Relaxed structures from a DFT study of these cases:
- a regular Si-Si bond with added F near the interface of nitrided SiO2 on Si(001)
- a regular Si-Si bond near the interface of nitrided SiO2 on Si(001)

They can include metastable forms and reference structures, such as a clean host or a free molecule. Learned potentials proposed many of the starting structures, and made any amorphous part.

A periodic cell (FH5N9O79Si169, charge -1), relaxed in r2SCAN:
263
Lattice="12.1738 0 0 0 12.1738 0 0.1774 0.0424 29.7856" pbc="T T T"
O 0.747 5.765 0.127
O 4.864 9.847 0.165
O 7.219 2.588 0.297
Si 10.7 11.718 0.335
Si 1.615 0.285 0.368
Si 4.035 5.38 0.548
Si 8.768 3.043 0.551
O 1.289 3.405 0.637
Si 10.773 7.876 0.592
Si 6.362 10.362 0.61
Si 5.786 1.911 0.663
Si 8.492 6.993 0.724
Si 3.418 9.278 0.72
Si 0.077 6.336 1.557
Si 9.795 1.257 1.731
Si 1.415 2.206 1.746
Si 10.948 9.871 1.805
Si 4.859 3.662 1.898
Si 8.616 4.96 1.879
Si 3.759 7.289 1.87
Si 7.351 8.641 1.9
Si 6.107 0.035 1.999
Si 2.421 10.934 1.965
Si 11.646 1.84 3.098
Si 10.563 5.437 3.086
Si 1.842 6.753 3.119
Si 8.03 0.616 3.214
Si 3.083 2.97 3.246
Si 6.743 4.322 3.193
Si 5.56 7.917 3.239
Si 9.168 9.283 3.24
Si 0.598 10.301 3.244
Si 4.244 11.642 3.296
Si 9.859 7.326 4.44
Si 0.038 0.025 4.527
Si 7.383 2.475 4.53
Si 11.058 3.647 4.52
Si 2.433 4.883 4.482
Si 6.152 6.104 4.596
Si 1.255 8.504 4.583
Si 4.901 9.76 4.565
Si 3.704 1.247 4.683
Si 8.582 11.026 4.655
Si 1.84 0.624 5.948
Si 5.578 1.86 5.944
Si 9.21 3.08 5.889
Si 0.664 4.278 5.909
Si 4.274 5.488 5.877
Si 8.029 6.721 5.865
Si 11.602 7.919 5.914
Si 3.09 9.134 5.923
Si 6.727 10.38 5.935
Si 10.431 11.614 5.957
Si 7.378 8.534 7.25
Si 6.145 0.024 7.302
Si 9.807 1.269 7.284
Si 1.263 2.47 7.29
Si 4.92 3.69 7.271
Si 8.603 4.909 7.261
Si 0.043 6.102 7.272
Si 3.696 7.303 7.272
Si 11.021 9.754 7.282
Si 2.476 10.961 7.278
Si 7.986 0.631 8.636
Si 3.098 3.07 8.64
Si 6.753 4.314 8.619
Si 10.409 5.517 8.648
Si 1.867 6.712 8.637
Si 5.543 7.915 8.613
Si 9.184 9.152 8.633
Si 0.671 10.348 8.646
Si 4.304 11.58 8.633
Si 11.62 1.874 8.655
Si 0.062 0.019 9.976
Si 3.69 1.231 9.983
Si 7.37 2.471 9.962
Si 11.027 3.706 10.007
Si 2.5 4.905 10.009
Si 6.152 6.124 10.016
Si 9.786 7.337 10.018
Si 1.264 8.527 10.017
Si 4.909 9.738 9.981
Si 8.582 10.972 9.995
Si 5.531 1.856 11.294
Si 9.189 3.101 11.328
Si 6.736 10.35 11.329
Si 10.425 11.577 11.334
Si 1.878 0.607 11.357
Si 0.685 4.288 11.374
Si 4.313 5.554 11.384
Si 7.971 6.718 11.399
Si 11.607 7.953 11.385
Si 3.087 9.133 11.377
Si 6.097 0.017 12.637
Si 9.835 1.265 12.624
Si 1.308 2.439 12.71
Si 4.97 3.692 12.652
Si 12.227 6.117 12.721
Si 7.345 8.557 12.741
Si 2.426 10.939 12.741
Si 8.587 4.875 12.758
Si 3.706 7.369 12.815
Si 11 9.785 12.757
Si 7.972 0.65 13.875
Si 11.656 1.783 14.038
Si 3.189 3.054 14.007
Si 4.276 11.558 14.027
Si 6.732 4.26 14.094
Si 10.452 5.442 14.097
Si 1.826 6.74 14.136
Si 9.16 9.198 14.095
Si 5.558 7.992 14.183
Si 0.616 10.367 14.193
Si 7.355 2.358 15.338
Si 8.58 11.14 15.334
Si 3.747 1.22 15.37
Si 11.107 3.576 15.427
Si 2.537 4.848 15.357
Si 9.789 7.304 15.354
Si 6.163 6.08 15.48
Si 4.967 9.892 15.549
Si 12.136 0.026 15.553
Si 1.174 8.528 15.592
F 8.676 4.689 16.492
Si 5.74 1.264 16.626
Si 9.179 3.05 16.62
Si 10.071 0.133 16.735
Si 1.841 0.903 16.711
Si 0.898 3.865 16.694
Si 4.18 5.836 16.711
Si 7.941 6.97 16.713
Si 6.644 11.219 16.692
Si 3.184 8.9 16.794
Si 11.367 8.075 16.881
O 3.696 7.364 17.031
O 7.263 8.502 17.009
H 10.785 9.443 16.971
O 1.406 2.401 17.262
H 5.565 1.841 17.986
O 0.713 4.868 17.967
O 2.324 12.149 17.986
O 4.232 5.172 18.21
O 9.119 3.18 18.263
N 9.952 11.332 18.256
N 3.006 9.492 18.443
O 0.413 10.47 18.395
N 7.175 10.799 18.37
Si 7.042 9.093 18.515
Si 1.951 10.801 18.809
Si 8.405 6.681 19
O 5.563 8.71 19.018
Si 8.476 11.647 19.114
Si 11.184 7.447 19.237
Si 11.184 10.572 19.204
O 8.162 1.059 19.381
O 8.117 8.267 19.43
Si 0.834 5.206 19.539
O 7.144 5.813 19.516
Si 8.39 2.65 19.584
Si 4.068 8.733 19.598
Si 3.806 5.589 19.724
N 9.938 6.187 19.684
O 0.424 6.774 19.727
O 6.91 3.262 19.929
O 3.697 7.191 19.949
O 2.341 4.967 20.074
N 10.972 8.998 20.055
O 11.879 4.331 20.309
O 1.978 11.053 20.408
O 11.338 11.681 20.411
Si 6.547 4.724 20.534
O 8.762 11.111 20.634
Si 10.355 4.778 20.713
O 4.947 4.923 20.672
N 9.397 3.271 20.868
O 4.047 9.617 20.969
Si 10.085 11.644 21.439
Si 2.924 10.583 21.627
Si 10.746 8.991 21.785
O 7.339 5.01 21.927
O 9.821 0.855 22.145
O 10.481 5.322 22.265
O 9.443 8.156 22.258
O 3.49 11.945 22.293
Si 9.333 2.37 22.359
O 10.492 10.464 22.445
O 12.052 8.449 22.591
O 2.165 9.728 22.76
O 5.854 0.513 23.093
O 7.867 2.233 23.089
O 10.412 2.979 23.387
Si 7.054 5.644 23.38
Si 10.997 4.473 23.545
O 5.458 5.515 23.479
Si 4.312 0.323 23.552
O 0.433 4.442 23.608
O 7.429 7.211 23.554
Si 0.955 9.103 23.606
Si 8.751 8.146 23.728
Si 6.992 1.219 24.011
O 2.907 5.234 24.004
O 3.856 1.776 24.151
O 8.4 9.63 24.312
O 7.806 4.775 24.527
O 7.906 0.05 24.6
Si 4.379 5.425 24.642
O 1.454 7.914 24.586
O 0.371 10.259 24.566
Si 1.58 4.64 24.713
H 9.655 7.505 24.677
O 4.154 11.404 24.741
O 10.388 5.024 24.937
O 10.29 11.442 25.092
Si 8.738 10.975 25.161
O 6.181 1.945 25.258
Si 4.626 2.454 25.439
O 1.879 3.291 25.547
O 4.663 4.077 25.501
O 4.517 6.785 25.508
Si 8.979 4.628 25.639
Si 11.667 10.909 25.738
O 1.111 5.655 25.858
Si 0.91 7.228 25.946
O 5.359 9.39 25.884
Si 4.358 10.654 26.139
O 9.044 3.127 26.248
O 11.512 7.444 26.21
Si 5.265 7.864 26.46
O 0.36 12.047 26.485
O 2.978 10.006 26.71
O 8.374 10.736 26.718
O 6.744 7.361 26.793
N 3.765 2.037 26.896
O 8.704 5.634 26.855
O 11.264 9.877 26.911
Si 2.285 2.928 27.073
O 1.701 7.779 27.23
O 9.224 8.179 27.248
O 4.856 11.743 27.25
Si 10.821 8.394 27.314
O 10.795 1.477 27.469
Si 8.149 7 27.482
Si 9.391 2.254 27.576
O 1.147 2.02 27.733
Si 2.868 8.742 27.73
Si 12.242 0.837 27.758
N 8.231 1.034 27.843
H 7.265 1.327 27.76
O 4.3 7.963 27.762
Si 4.208 0.841 28.045
O 2.338 4.241 28.048
Si 8.444 11.537 28.122
O 9.538 3.301 28.824
O 11.353 8.075 28.793
O 9.863 11.323 28.9
O 2.945 0.407 28.966
O 5.344 1.479 29.005
O 7.294 10.847 29.026
O 7.932 6.791 29.055
H 5.114 5.621 29.168
O 2.559 9.191 29.237
N 0.212 0.103 29.341
Si 2.093 4.696 29.603

A periodic cell (FH5N9O79Si169, net moment 1 μB), relaxed in r2SCAN:
263
Lattice="12.1738 0 0 0 12.1738 0 0.1774 0.0424 29.7856" pbc="T T T"
O 0.747 5.768 0.133
O 4.864 9.848 0.171
O 7.212 2.594 0.303
Si 10.696 11.725 0.337
Si 1.611 0.29 0.369
Si 4.035 5.387 0.549
Si 8.761 3.051 0.552
O 1.293 3.409 0.634
Si 10.77 7.878 0.596
Si 6.36 10.367 0.615
Si 5.78 1.914 0.663
Si 8.488 6.998 0.726
Si 3.419 9.28 0.726
Si 0.076 6.34 1.56
Si 9.79 1.265 1.732
Si 1.412 2.213 1.746
Si 10.943 9.877 1.806
Si 4.854 3.668 1.898
Si 8.611 4.967 1.882
Si 3.758 7.292 1.876
Si 7.349 8.646 1.904
Si 6.102 0.041 2.002
Si 2.417 10.938 1.965
Si 11.642 1.849 3.097
Si 10.559 5.444 3.089
Si 1.839 6.761 3.123
Si 8.025 0.624 3.214
Si 3.079 2.978 3.247
Si 6.737 4.329 3.193
Si 5.557 7.923 3.243
Si 9.165 9.29 3.243
Si 0.592 10.308 3.244
Si 4.237 11.648 3.297
Si 9.855 7.333 4.442
Si 0.032 0.034 4.526
Si 7.377 2.483 4.529
Si 11.055 3.654 4.521
Si 2.429 4.891 4.484
Si 6.148 6.111 4.598
Si 1.249 8.513 4.584
Si 4.896 9.767 4.566
Si 3.698 1.254 4.682
Si 8.576 11.035 4.655
Si 1.833 0.634 5.947
Si 5.571 1.868 5.941
Si 9.206 3.088 5.886
Si 0.661 4.287 5.91
Si 4.269 5.499 5.879
Si 8.026 6.73 5.865
Si 11.598 7.927 5.916
Si 3.083 9.145 5.924
Si 6.72 10.39 5.935
Si 10.425 11.624 5.955
Si 7.373 8.544 7.248
Si 6.138 0.035 7.302
Si 9.801 1.279 7.283
Si 1.26 2.479 7.291
Si 4.912 3.696 7.268
Si 8.6 4.916 7.258
Si 12.215 6.11 7.273
Si 3.689 7.314 7.273
Si 11.014 9.765 7.28
Si 2.469 10.973 7.278
Si 7.98 0.641 8.633
Si 3.094 3.08 8.644
Si 6.747 4.317 8.609
Si 10.404 5.525 8.644
Si 1.863 6.72 8.64
Si 5.537 7.93 8.61
Si 9.178 9.163 8.631
Si 0.664 10.36 8.645
Si 4.295 11.597 8.634
Si 11.614 1.886 8.652
Si 0.059 0.034 9.973
Si 3.687 1.245 9.993
Si 7.362 2.479 9.959
Si 11.023 3.717 10.006
Si 2.495 4.912 10.015
Si 6.139 6.125 9.998
Si 9.78 7.346 10.011
Si 1.257 8.538 10.014
Si 4.907 9.757 9.976
Si 8.576 10.985 9.992
Si 5.533 1.865 11.306
Si 9.181 3.114 11.321
Si 6.732 10.37 11.33
Si 10.421 11.592 11.327
Si 1.867 0.623 11.361
Si 0.676 4.299 11.38
Si 4.314 5.558 11.384
Si 7.956 6.715 11.373
Si 11.598 7.963 11.381
Si 3.088 9.142 11.364
Si 9.836 1.284 12.617
Si 6.107 0.034 12.661
Si 1.296 2.453 12.724
Si 4.966 3.699 12.663
Si 8.576 4.888 12.745
Si 12.225 6.135 12.724
Si 7.314 8.543 12.705
Si 10.996 9.804 12.747
Si 2.438 10.949 12.722
Si 3.701 7.378 12.801
Si 7.991 0.704 13.898
Si 3.179 3.07 14.015
Si 9.124 9.19 14.033
Si 4.271 11.574 14.034
Si 11.624 1.826 14.052
Si 6.728 4.299 14.103
Si 10.424 5.497 14.085
Si 1.831 6.754 14.13
Si 5.54 8.012 14.175
Si 0.636 10.367 14.163
Si 8.429 11.084 15.276
Si 3.739 1.235 15.376
Si 7.338 2.392 15.372
Si 11.117 3.648 15.432
Si 2.534 4.864 15.36
Si 9.782 7.36 15.372
Si 12.183 0.048 15.501
Si 6.157 6.126 15.491
Si 1.179 8.53 15.597
Si 4.933 9.901 15.556
H 10.889 9.744 16.377
Si 9.12 3.324 16.585
F 8.594 4.863 16.569
Si 10.346 11.155 16.567
Si 1.847 0.9 16.727
Si 5.716 1.289 16.657
Si 0.916 3.88 16.717
Si 4.178 5.837 16.72
Si 7.927 7.054 16.728
Si 6.574 11.23 16.729
Si 3.176 8.891 16.811
Si 11.5 7.753 16.87
O 3.699 7.362 17.049
O 7.261 8.575 17.027
O 1.384 2.392 17.257
H 5.541 1.859 18.018
O 0.771 4.836 18.018
O 2.293 12.125 17.992
O 9.213 3.162 18.202
O 4.225 5.156 18.209
N 9.973 11.122 18.269
O 0.41 10.403 18.419
N 7.166 10.83 18.382
Si 7.038 9.123 18.549
N 3.01 9.477 18.459
Si 1.948 10.774 18.826
Si 8.417 6.721 19.015
O 5.564 8.73 19.038
Si 8.514 11.62 19.088
O 8.29 1.057 19.258
Si 11.214 7.427 19.264
Si 11.221 10.486 19.293
Si 8.463 2.645 19.538
O 7.172 5.819 19.512
O 8.118 8.301 19.46
Si 0.87 5.194 19.584
Si 4.07 8.722 19.622
Si 3.833 5.567 19.736
N 9.951 6.189 19.681
O 0.456 6.763 19.756
O 6.978 3.258 19.851
O 3.734 7.17 19.961
O 2.374 4.955 20.122
N 11.004 8.949 20.125
O 11.896 4.333 20.337
O 1.966 11.039 20.419
O 11.33 11.668 20.416
Si 6.589 4.701 20.511
O 4.989 4.878 20.646
O 8.763 11.136 20.626
Si 10.371 4.781 20.724
N 9.429 3.259 20.843
O 4.037 9.607 20.986
Si 10.081 11.637 21.457
Si 2.915 10.578 21.645
O 7.359 4.974 21.917
Si 10.746 8.958 21.851
O 9.837 0.858 22.142
O 10.473 5.325 22.27
O 9.435 8.134 22.297
O 3.48 11.943 22.296
Si 9.333 2.369 22.354
O 10.481 10.452 22.455
O 12.043 8.427 22.664
O 2.152 9.719 22.767
O 5.846 0.504 23.09
O 7.86 2.221 23.059
O 10.4 2.987 23.383
Si 7.045 5.619 23.367
O 5.45 5.472 23.451
O 7.394 7.195 23.532
Si 4.304 0.32 23.558
O 0.429 4.441 23.608
Si 10.994 4.477 23.555
Si 0.965 9.101 23.65
Si 8.711 8.126 23.756
Si 6.987 1.213 24.002
O 2.901 5.237 24.005
O 3.854 1.775 24.151
O 8.379 9.62 24.322
O 7.806 4.769 24.52
O 7.911 0.048 24.583
Si 4.38 5.417 24.631
O 1.486 7.923 24.624
O 0.379 10.269 24.588
Si 1.577 4.639 24.716
H 9.589 7.472 24.718
O 4.14 11.399 24.742
O 10.384 5.028 24.942
O 10.284 11.424 25.093
O 6.182 1.945 25.247
Si 8.728 10.969 25.166
Si 4.625 2.453 25.439
O 1.879 3.291 25.546
O 4.661 4.076 25.499
O 4.542 6.784 25.48
Si 8.972 4.63 25.643
Si 11.663 10.913 25.755
O 1.097 5.65 25.86
O 5.354 9.391 25.879
Si 0.913 7.224 25.968
Si 4.348 10.649 26.141
O 9.038 3.129 26.247
O 11.514 7.459 26.207
Si 5.268 7.863 26.449
O 0.349 12.061 26.491
O 2.97 9.992 26.711
O 8.361 10.744 26.721
O 6.749 7.373 26.788
N 3.766 2.038 26.897
O 8.697 5.637 26.855
O 11.266 9.885 26.931
Si 2.286 2.932 27.075
O 1.698 7.758 27.26
O 9.226 8.184 27.253
Si 10.822 8.398 27.322
O 4.845 11.739 27.25
O 10.79 1.489 27.478
Si 8.148 7.006 27.484
Si 9.384 2.261 27.581
O 1.146 2.028 27.739
Si 2.87 8.73 27.735
Si 12.238 0.85 27.765
N 8.224 1.042 27.846
H 7.258 1.335 27.767
O 4.3 7.949 27.75
Si 4.204 0.841 28.047
O 2.341 4.248 28.046
Si 8.438 11.545 28.127
O 9.527 3.313 28.826
O 11.354 8.069 28.798
O 9.858 11.331 28.902
O 2.94 0.411 28.969
O 5.341 1.476 29.007
O 7.29 10.854 29.032
O 7.929 6.797 29.058
H 5.12 5.631 29.174
O 2.567 9.187 29.241
N 0.207 0.111 29.346
Si 2.094 4.702 29.602

A periodic cell (FH5N9O79Si169, charge +2, net moment 1 μB), relaxed in r2SCAN:
263
Lattice="12.1738 0 0 0 12.1738 0 0.1774 0.0424 29.7856" pbc="T T T"
O 0.757 5.762 0.138
O 4.874 9.848 0.181
O 7.228 2.584 0.326
Si 10.706 11.731 0.327
Si 1.624 0.282 0.361
Si 8.773 3.055 0.549
Si 4.047 5.387 0.539
O 1.317 3.401 0.634
Si 10.782 7.885 0.594
Si 6.37 10.374 0.603
Si 5.788 1.911 0.656
Si 8.498 7.002 0.724
Si 3.424 9.28 0.716
Si 0.09 6.341 1.556
Si 9.806 1.267 1.743
Si 1.427 2.212 1.75
Si 10.948 9.881 1.814
Si 4.868 3.674 1.903
Si 8.621 4.97 1.893
Si 3.768 7.287 1.879
Si 7.359 8.649 1.911
Si 6.11 0.039 2.016
Si 2.428 10.938 1.975
Si 11.658 1.844 3.099
Si 10.573 5.441 3.086
Si 1.849 6.758 3.122
Si 8.039 0.618 3.212
Si 3.098 2.971 3.248
Si 6.751 4.322 3.194
Si 5.566 7.922 3.24
Si 9.174 9.289 3.247
Si 0.601 10.308 3.244
Si 4.249 11.637 3.302
Si 9.868 7.324 4.449
Si 0.044 0.032 4.537
Si 7.388 2.477 4.54
Si 11.071 3.652 4.525
Si 2.443 4.887 4.489
Si 6.161 6.105 4.602
Si 1.261 8.506 4.588
Si 4.909 9.756 4.58
Si 3.709 1.25 4.691
Si 8.586 11.031 4.667
Si 5.586 1.853 5.946
Si 9.223 3.077 5.886
Si 0.678 4.275 5.912
Si 4.284 5.488 5.879
Si 8.039 6.718 5.866
Si 11.611 7.919 5.918
Si 3.092 9.133 5.929
Si 6.733 10.382 5.943
Si 1.847 0.623 5.952
Si 10.439 11.613 5.96
Si 6.149 0.024 7.315
Si 9.816 1.269 7.29
Si 1.276 2.468 7.301
Si 4.925 3.684 7.273
Si 8.612 4.901 7.262
Si 0.058 6.098 7.276
Si 3.701 7.299 7.279
Si 7.388 8.53 7.252
Si 11.029 9.752 7.288
Si 2.482 10.962 7.285
Si 7.996 0.628 8.638
Si 6.762 4.299 8.611
Si 10.42 5.507 8.642
Si 1.878 6.697 8.646
Si 5.552 7.913 8.608
Si 9.193 9.148 8.633
Si 4.305 11.582 8.643
Si 11.63 1.868 8.657
Si 3.111 3.065 8.65
Si 0.681 10.342 8.65
Si 0.074 0.013 9.979
Si 3.7 1.231 10.004
Si 7.378 2.463 9.966
Si 11.039 3.699 10.008
Si 2.507 4.89 10.028
Si 6.149 6.107 9.997
Si 9.796 7.327 10.006
Si 1.28 8.518 10.016
Si 4.922 9.737 9.975
Si 8.588 10.968 9.996
Si 5.553 1.842 11.312
Si 9.201 3.094 11.324
Si 6.742 10.353 11.329
Si 10.434 11.569 11.33
Si 1.876 0.611 11.369
Si 0.687 4.268 11.391
Si 4.329 5.536 11.39
Si 7.97 6.698 11.36
Si 11.617 7.934 11.37
Si 3.114 9.113 11.367
Si 9.854 1.259 12.622
Si 4.977 3.672 12.662
Si 8.587 4.877 12.734
Si 12.246 6.113 12.72
Si 7.317 8.519 12.693
Si 11.012 9.768 12.735
Si 2.474 10.933 12.705
Si 6.124 12.183 12.673
Si 1.294 2.424 12.755
Si 3.726 7.353 12.817
Si 8.017 0.675 13.905
Si 3.196 3.041 14.019
Si 9.135 9.139 14.014
Si 4.287 11.553 14.045
Si 11.607 1.805 14.096
Si 6.751 4.273 14.086
Si 10.438 5.473 14.068
Si 1.849 6.714 14.133
Si 0.672 10.327 14.12
Si 5.574 7.976 14.192
Si 8.455 11.022 15.272
Si 3.751 1.216 15.39
Si 7.353 2.397 15.358
Si 2.556 4.83 15.364
Si 9.778 7.308 15.357
Si 11.071 3.68 15.456
Si 6.173 6.056 15.498
Si 12.239 12.141 15.495
Si 1.226 8.522 15.565
Si 4.96 9.875 15.556
Si 5.741 1.281 16.649
Si 9.249 2.838 16.65
H 10.896 9.594 16.623
Si 10.328 11.274 16.614
Si 0.904 3.875 16.698
Si 4.189 5.814 16.739
Si 7.938 6.981 16.733
Si 6.593 11.219 16.719
Si 1.859 0.893 16.752
Si 11.409 8.096 16.832
Si 3.204 8.884 16.82
F 9.878 1.357 17.009
O 3.714 7.348 17.031
O 7.282 8.508 17.021
O 1.345 2.381 17.247
H 5.579 1.84 18.016
O 0.75 4.894 17.952
O 2.298 12.137 18.026
O 8.89 3.452 18.13
O 4.25 5.159 18.232
N 9.989 11.141 18.287
O 0.417 10.407 18.435
N 7.204 10.82 18.36
Si 7.062 9.109 18.533
N 3.026 9.484 18.455
Si 1.962 10.773 18.845
Si 8.412 6.676 19.029
O 5.584 8.741 19.024
Si 8.511 11.678 19.084
O 8.302 1.132 19.185
Si 11.187 7.488 19.279
Si 11.239 10.527 19.327
O 8.143 8.272 19.426
Si 8.374 2.734 19.514
Si 0.858 5.237 19.529
O 7.169 5.795 19.543
Si 4.093 8.742 19.627
Si 3.827 5.594 19.748
N 9.966 6.219 19.662
O 0.446 6.813 19.669
O 6.89 3.245 19.954
O 3.736 7.197 19.952
O 2.351 4.995 20.08
N 10.987 8.994 20.142
O 11.895 4.362 20.275
O 1.966 11.016 20.436
O 11.337 11.714 20.43
Si 6.552 4.717 20.576
O 8.754 11.214 20.62
Si 10.38 4.806 20.7
O 4.957 4.926 20.696
N 9.407 3.312 20.789
O 4.066 9.631 20.983
Si 10.077 11.693 21.464
Si 2.93 10.576 21.663
Si 10.729 8.999 21.875
O 7.352 5.011 21.955
O 9.84 0.923 22.12
O 10.505 5.363 22.233
Si 9.304 2.423 22.321
O 9.423 8.167 22.309
O 3.48 11.949 22.303
O 10.456 10.499 22.457
O 12.038 8.471 22.66
O 2.179 9.699 22.778
O 7.833 2.257 23.019
O 5.85 0.506 23.093
O 10.363 3.046 23.35
Si 7.034 5.653 23.407
Si 10.992 4.516 23.536
O 5.44 5.506 23.476
Si 4.309 0.327 23.564
O 0.424 4.446 23.604
O 7.389 7.227 23.564
Si 0.974 9.109 23.658
Si 8.701 8.165 23.774
Si 6.989 1.242 23.986
O 2.891 5.25 24.02
O 3.859 1.783 24.153
O 8.37 9.665 24.316
O 7.947 0.103 24.568
O 7.792 4.795 24.554
O 1.467 7.918 24.627
O 0.395 10.286 24.588
Si 1.566 4.642 24.721
Si 4.366 5.432 24.651
H 9.591 7.526 24.735
O 4.144 11.405 24.746
O 10.377 5.077 24.915
O 10.298 11.443 25.095
O 6.191 1.968 25.239
Si 8.736 11.01 25.158
Si 4.631 2.465 25.437
O 1.871 3.291 25.549
O 4.652 4.086 25.509
O 4.525 6.791 25.511
Si 8.986 4.662 25.646
Si 11.675 10.927 25.755
O 1.075 5.646 25.868
O 5.358 9.393 25.887
Si 0.903 7.221 25.975
Si 4.352 10.65 26.142
O 9.074 3.159 26.247
O 11.506 7.467 26.223
Si 5.27 7.869 26.465
O 0.364 12.073 26.494
O 2.972 9.997 26.715
O 8.359 10.777 26.712
O 6.752 7.375 26.8
N 3.774 2.041 26.897
O 8.73 5.664 26.868
O 11.274 9.903 26.934
Si 2.295 2.936 27.072
O 1.703 7.755 27.261
O 9.224 8.215 27.284
Si 10.823 8.419 27.329
O 4.854 11.739 27.254
O 10.807 1.506 27.496
Si 8.155 7.023 27.492
Si 9.403 2.283 27.575
H 7.275 1.356 27.7
Si 2.87 8.733 27.734
Si 12.253 0.861 27.763
N 8.236 1.069 27.84
O 1.167 2.032 27.76
O 4.307 7.965 27.772
Si 4.212 0.842 28.039
O 2.353 4.254 28.042
Si 8.442 11.571 28.117
O 9.537 3.328 28.832
O 11.367 8.094 28.806
O 9.859 11.353 28.903
O 2.956 0.405 28.974
O 5.347 1.477 29.01
O 7.298 10.876 29.032
O 7.931 6.799 29.067
H 5.145 5.633 29.176
O 2.564 9.192 29.244
N 0.22 0.112 29.351
Si 2.104 4.699 29.595
